Relaxed structures from a DFT study of CHCN adsorbed on Si-terminated NiSi2(111)

They can include metastable forms and reference structures, such as a clean host or a free molecule. Learned potentials proposed many of the starting structures, and made any amorphous part.

A slab (C2HNNi36Si72), relaxed in rev-vdW-DF2 with the first 54 atoms held:
112
Lattice="11.5344 0 0 -5.7672 9.9891 0 0 0 27.5" pbc="T T F"
Si 0 2.22 6
Si 3.845 2.22 6
Si 7.69 2.22 6
Si -1.922 5.55 6
Si 1.922 5.55 6
Si 5.767 5.55 6
Si -3.845 8.879 6
Si 0 8.879 6
Si 3.845 8.879 6
Ni 1.922 1.11 6.785
Ni 5.767 1.11 6.785
Ni 9.612 1.11 6.785
Ni 0 4.44 6.785
Ni 3.845 4.44 6.785
Ni 7.69 4.44 6.785
Ni -1.922 7.769 6.785
Ni 1.922 7.769 6.785
Ni 5.767 7.769 6.785
Si 0 0 7.57
Si 3.845 0 7.57
Si 7.69 0 7.57
Si -1.922 3.33 7.57
Si 1.922 3.33 7.57
Si 5.767 3.33 7.57
Si -3.845 6.659 7.57
Si 0 6.659 7.57
Si 3.845 6.659 7.57
Si 1.922 1.11 9.139
Si 5.767 1.11 9.139
Si 9.612 1.11 9.139
Si 0 4.44 9.139
Si 3.845 4.44 9.139
Si 7.69 4.44 9.139
Si -1.922 7.769 9.139
Si 1.922 7.769 9.139
Si 5.767 7.769 9.139
Ni 0 0 9.924
Ni 3.845 0 9.924
Ni 7.69 0 9.924
Ni -1.922 3.33 9.924
Ni 1.922 3.33 9.924
Ni 5.767 3.33 9.924
Ni -3.845 6.659 9.924
Ni 0 6.659 9.924
Ni 3.845 6.659 9.924
Si 0 2.22 10.709
Si 3.845 2.22 10.709
Si 7.69 2.22 10.709
Si -1.922 5.55 10.709
Si 1.922 5.55 10.709
Si 5.767 5.55 10.709
Si -3.845 8.879 10.709
Si 0 8.879 10.709
Si 3.845 8.879 10.709
Si -1.89 3.31 12.272
Si 1.948 3.317 12.269
Si 5.794 3.315 12.278
Si -3.81 6.64 12.28
Si 0.043 6.632 12.268
Si 3.882 6.642 12.277
Si -5.733 9.969 12.279
Si -1.893 9.966 12.277
Si 1.957 9.966 12.277
Ni 3.861 2.208 13.042
Ni 0.039 8.839 13.044
Ni 0.029 2.204 13.062
Ni 7.727 2.203 13.058
Ni -1.875 5.526 13.053
Ni 1.97 5.53 13.084
Ni 5.802 5.527 13.063
Ni -3.809 8.858 13.067
Ni 3.878 8.861 13.059
Si 5.795 1.084 13.766
Si 7.731 4.424 13.832
Si 1.953 1.092 13.858
Si 9.643 1.087 13.856
Si 0.045 4.42 13.865
Si 3.895 4.412 13.888
Si -1.881 7.742 13.855
Si 5.804 7.745 13.86
Si 1.964 7.753 13.879
Si 0.04 2.191 15.445
Si 3.868 2.187 15.44
Si -1.853 5.518 15.434
Si 0.054 8.825 15.441
Si 7.715 2.181 15.464
Si 2.008 5.524 15.47
Si 5.83 5.522 15.469
Si -3.779 8.847 15.458
Si 3.92 8.838 15.454
Ni 5.769 1.049 15.995
Ni 7.758 4.421 16.108
Ni 1.948 1.081 16.168
Ni 9.647 1.072 16.154
Ni 0.076 4.414 16.174
Ni 3.93 4.397 16.205
Ni -1.861 7.723 16.163
Ni 5.832 7.741 16.166
Ni 1.998 7.75 16.193
Si -1.87 3.296 16.875
Si 1.997 3.294 16.892
Si -3.782 6.612 16.894
Si 0.067 6.644 16.891
Si 3.914 6.625 16.925
Si -5.735 9.962 16.893
Si -1.859 9.969 16.889
Si 1.938 9.973 16.947
Si 5.857 3.219 16.98
N 7.194 0.462 18.602
C 6.912 1.632 18.826
C 6.465 2.877 18.751
H 6.731 3.685 19.43

A slab (C2HNNi36Si72), relaxed in rev-vdW-DF2 with the first 54 atoms held:
112
Lattice="11.5344 0 0 -5.7672 9.9891 0 0 0 27.5" pbc="T T F"
Si 0 2.22 6
Si 3.845 2.22 6
Si 7.69 2.22 6
Si -1.922 5.55 6
Si 1.922 5.55 6
Si 5.767 5.55 6
Si -3.845 8.879 6
Si 0 8.879 6
Si 3.845 8.879 6
Ni 1.922 1.11 6.785
Ni 5.767 1.11 6.785
Ni 9.612 1.11 6.785
Ni 0 4.44 6.785
Ni 3.845 4.44 6.785
Ni 7.69 4.44 6.785
Ni -1.922 7.769 6.785
Ni 1.922 7.769 6.785
Ni 5.767 7.769 6.785
Si 0 0 7.57
Si 3.845 0 7.57
Si 7.69 0 7.57
Si -1.922 3.33 7.57
Si 1.922 3.33 7.57
Si 5.767 3.33 7.57
Si -3.845 6.659 7.57
Si 0 6.659 7.57
Si 3.845 6.659 7.57
Si 1.922 1.11 9.139
Si 5.767 1.11 9.139
Si 9.612 1.11 9.139
Si 0 4.44 9.139
Si 3.845 4.44 9.139
Si 7.69 4.44 9.139
Si -1.922 7.769 9.139
Si 1.922 7.769 9.139
Si 5.767 7.769 9.139
Ni 0 0 9.924
Ni 3.845 0 9.924
Ni 7.69 0 9.924
Ni -1.922 3.33 9.924
Ni 1.922 3.33 9.924
Ni 5.767 3.33 9.924
Ni -3.845 6.659 9.924
Ni 0 6.659 9.924
Ni 3.845 6.659 9.924
Si 0 2.22 10.709
Si 3.845 2.22 10.709
Si 7.69 2.22 10.709
Si -1.922 5.55 10.709
Si 1.922 5.55 10.709
Si 5.767 5.55 10.709
Si -3.845 8.879 10.709
Si 0 8.879 10.709
Si 3.845 8.879 10.709
Si -1.879 3.302 12.268
Si 1.96 3.312 12.277
Si 5.802 3.311 12.28
Si -3.816 6.637 12.277
Si 0.035 6.637 12.277
Si 3.879 6.639 12.279
Si -5.742 9.976 12.269
Si -1.896 9.974 12.278
Si 1.955 9.969 12.272
Ni -1.883 5.509 13.044
Ni -3.829 8.867 13.042
Ni 0.048 2.201 13.084
Ni 3.879 2.198 13.062
Ni 7.737 2.196 13.052
Ni 1.956 5.531 13.059
Ni 5.803 5.529 13.067
Ni 0.038 8.863 13.058
Ni 3.874 8.864 13.062
Si 5.809 1.094 13.832
Si -1.894 7.743 13.767
Si 1.972 1.083 13.888
Si 9.657 1.091 13.864
Si 0.042 4.424 13.879
Si 3.881 4.416 13.86
Si 7.731 4.412 13.855
Si 1.954 7.747 13.855
Si 5.797 7.751 13.858
Si 7.759 2.188 15.434
Si -1.869 5.496 15.441
Si -3.822 8.847 15.441
Si 3.884 8.851 15.445
Si 0.085 2.195 15.47
Si 3.907 2.192 15.469
Si 1.998 5.509 15.454
Si 5.833 5.518 15.458
Si 0.025 8.84 15.464
Ni -1.921 7.709 15.996
Ni 5.836 1.091 16.108
Ni 2.007 1.068 16.204
Ni 9.688 1.085 16.174
Ni 0.075 4.422 16.194
Ni 3.91 4.411 16.166
Ni 7.751 4.394 16.163
Ni 1.958 7.732 16.153
Ni 5.793 7.74 16.168
Si -1.855 3.315 16.891
Si 1.991 3.296 16.925
Si 5.829 3.282 16.894
Si -3.782 6.64 16.889
Si 0.017 6.644 16.947
Si 3.877 6.633 16.893
Si -5.693 9.954 16.892
Si 1.975 9.956 16.875
Si -1.833 9.88 16.98
N -0.489 7.128 18.601
C -0.774 8.297 18.826
C -1.225 9.541 18.751
H 4.805 0.36 19.431

A slab (C2HNNi36Si72), relaxed in rev-vdW-DF2 with the first 54 atoms held:
112
Lattice="11.5344 0 0 -5.7672 9.9891 0 0 0 27.5" pbc="T T F"
Si 0 2.22 6
Si 3.845 2.22 6
Si 7.69 2.22 6
Si -1.922 5.55 6
Si 1.922 5.55 6
Si 5.767 5.55 6
Si -3.845 8.879 6
Si 0 8.879 6
Si 3.845 8.879 6
Ni 1.922 1.11 6.785
Ni 5.767 1.11 6.785
Ni 9.612 1.11 6.785
Ni 0 4.44 6.785
Ni 3.845 4.44 6.785
Ni 7.69 4.44 6.785
Ni -1.922 7.769 6.785
Ni 1.922 7.769 6.785
Ni 5.767 7.769 6.785
Si 0 0 7.57
Si 3.845 0 7.57
Si 7.69 0 7.57
Si -1.922 3.33 7.57
Si 1.922 3.33 7.57
Si 5.767 3.33 7.57
Si -3.845 6.659 7.57
Si 0 6.659 7.57
Si 3.845 6.659 7.57
Si 1.922 1.11 9.139
Si 5.767 1.11 9.139
Si 9.612 1.11 9.139
Si 0 4.44 9.139
Si 3.845 4.44 9.139
Si 7.69 4.44 9.139
Si -1.922 7.769 9.139
Si 1.922 7.769 9.139
Si 5.767 7.769 9.139
Ni 0 0 9.924
Ni 3.845 0 9.924
Ni 7.69 0 9.924
Ni -1.922 3.33 9.924
Ni 1.922 3.33 9.924
Ni 5.767 3.33 9.924
Ni -3.845 6.659 9.924
Ni 0 6.659 9.924
Ni 3.845 6.659 9.924
Si 0 2.22 10.709
Si 3.845 2.22 10.709
Si 7.69 2.22 10.709
Si -1.922 5.55 10.709
Si 1.922 5.55 10.709
Si 5.767 5.55 10.709
Si -3.845 8.879 10.709
Si 0 8.879 10.709
Si 3.845 8.879 10.709
Si -1.892 3.315 12.276
Si 1.966 3.312 12.267
Si 5.784 3.303 12.269
Si -3.813 6.636 12.28
Si 0.032 6.639 12.28
Si 3.877 6.642 12.273
Si -5.729 9.972 12.279
Si -1.889 9.962 12.277
Si 1.949 9.968 12.278
Ni 0.054 2.213 13.038
Ni 7.704 2.206 13.042
Ni 3.872 2.183 13.086
Ni -1.888 5.527 13.065
Ni 1.965 5.529 13.06
Ni 5.792 5.517 13.052
Ni -3.81 8.858 13.057
Ni 0.039 8.857 13.068
Ni 3.878 8.856 13.062
Si 9.65 1.101 13.764
Si 5.805 7.742 13.832
Si 1.946 1.075 13.897
Si 5.805 1.082 13.877
Si 0.045 4.42 13.857
Si 3.878 4.407 13.863
Si 7.719 4.417 13.853
Si -1.887 7.748 13.861
Si 1.963 7.747 13.859
Si 0.069 2.215 15.433
Si 7.72 2.199 15.441
Si 1.993 5.526 15.443
Si 5.809 5.508 15.431
Si 3.88 2.156 15.473
Si -1.869 5.509 15.454
Si -3.783 8.835 15.46
Si 0.052 8.837 15.472
Si 3.902 8.88 15.473
Ni 9.668 1.144 15.986
Ni 5.826 7.724 16.11
Ni 1.944 1.048 16.226
Ni 5.814 1.059 16.188
Ni 0.076 4.431 16.165
Ni 3.896 4.382 16.173
Ni 7.728 4.418 16.16
Ni -1.865 7.726 16.169
Ni 1.992 7.746 16.155
Si -1.866 3.288 16.879
Si 1.962 3.282 16.893
Si 5.829 3.28 16.89
Si -3.808 6.633 16.884
Si 0.072 6.64 16.892
Si 3.905 6.624 16.881
Si -1.877 9.944 16.929
Si 5.74 9.944 16.981
Si 2.005 9.982 16.97
N 5.019 9.579 18.623
C 8.323 0.164 18.756
C 3.857 9.88 18.837
H 7.767 0.732 19.501

A slab (C2HNNi36Si72), relaxed in rev-vdW-DF2 with the first 54 atoms held:
112
Lattice="11.5344 0 0 -5.7672 9.9891 0 0 0 27.5" pbc="T T F"
Si 0 2.22 6
Si 3.845 2.22 6
Si 7.69 2.22 6
Si -1.922 5.55 6
Si 1.922 5.55 6
Si 5.767 5.55 6
Si -3.845 8.879 6
Si 0 8.879 6
Si 3.845 8.879 6
Ni 1.922 1.11 6.785
Ni 5.767 1.11 6.785
Ni 9.612 1.11 6.785
Ni 0 4.44 6.785
Ni 3.845 4.44 6.785
Ni 7.69 4.44 6.785
Ni -1.922 7.769 6.785
Ni 1.922 7.769 6.785
Ni 5.767 7.769 6.785
Si 0 0 7.57
Si 3.845 0 7.57
Si 7.69 0 7.57
Si -1.922 3.33 7.57
Si 1.922 3.33 7.57
Si 5.767 3.33 7.57
Si -3.845 6.659 7.57
Si 0 6.659 7.57
Si 3.845 6.659 7.57
Si 1.922 1.11 9.139
Si 5.767 1.11 9.139
Si 9.612 1.11 9.139
Si 0 4.44 9.139
Si 3.845 4.44 9.139
Si 7.69 4.44 9.139
Si -1.922 7.769 9.139
Si 1.922 7.769 9.139
Si 5.767 7.769 9.139
Ni 0 0 9.924
Ni 3.845 0 9.924
Ni 7.69 0 9.924
Ni -1.922 3.33 9.924
Ni 1.922 3.33 9.924
Ni 5.767 3.33 9.924
Ni -3.845 6.659 9.924
Ni 0 6.659 9.924
Ni 3.845 6.659 9.924
Si 0 2.22 10.709
Si 3.845 2.22 10.709
Si 7.69 2.22 10.709
Si -1.922 5.55 10.709
Si 1.922 5.55 10.709
Si 5.767 5.55 10.709
Si -3.845 8.879 10.709
Si 0 8.879 10.709
Si 3.845 8.879 10.709
Si -1.894 3.313 12.28
Si 1.953 3.306 12.279
Si 5.804 3.311 12.276
Si 0.033 6.641 12.273
Si 3.878 6.646 12.279
Si -3.812 6.658 12.269
Si -5.74 9.973 12.278
Si -1.893 9.962 12.266
Si 1.955 9.972 12.28
Ni 3.88 2.179 13.037
Ni 5.816 5.545 13.043
Ni 0.033 2.199 13.057
Ni 7.721 2.201 13.066
Ni -1.895 5.543 13.05
Ni 1.954 5.532 13.062
Ni -3.817 8.874 13.086
Ni 0.032 8.854 13.059
Ni 3.878 8.857 13.067
Si 0.029 4.421 13.832
Si 3.89 4.412 13.767
Si 1.956 1.108 13.897
Si 5.801 1.082 13.856
Si 9.65 1.09 13.864
Si 7.727 4.426 13.853
Si 1.958 7.746 13.857
Si -1.892 7.757 13.862
Si 5.8 7.752 13.876
Si 3.918 2.164 15.431
Si -1.868 5.536 15.431
Si 5.846 5.533 15.44
Si 0.056 8.833 15.441
Si 0.044 2.191 15.463
Si 7.74 2.194 15.454
Si 2.006 5.501 15.475
Si -3.809 8.883 15.472
Si 3.895 8.857 15.473
Ni 3.957 4.376 15.989
Ni 0.041 4.413 16.111
Ni 1.972 1.123 16.225
Ni 5.834 1.051 16.163
Ni 9.659 1.084 16.171
Ni 7.764 4.418 16.159
Ni 1.98 7.723 16.152
Ni -1.886 7.757 16.171
Ni 5.812 7.754 16.186
Si -1.857 3.313 16.886
Si 5.811 3.303 16.878
Si -3.809 6.632 16.888
Si 0.048 6.629 16.882
Si 1.977 9.938 16.893
Si -5.719 9.973 16.93
Si -1.874 9.981 16.893
Si 2.008 3.379 16.984
Si 3.907 6.592 16.97
N 2.041 4.193 18.624
C 2.88 5.05 18.841
C 3.766 6.041 18.759
H 4.53 6.249 19.508
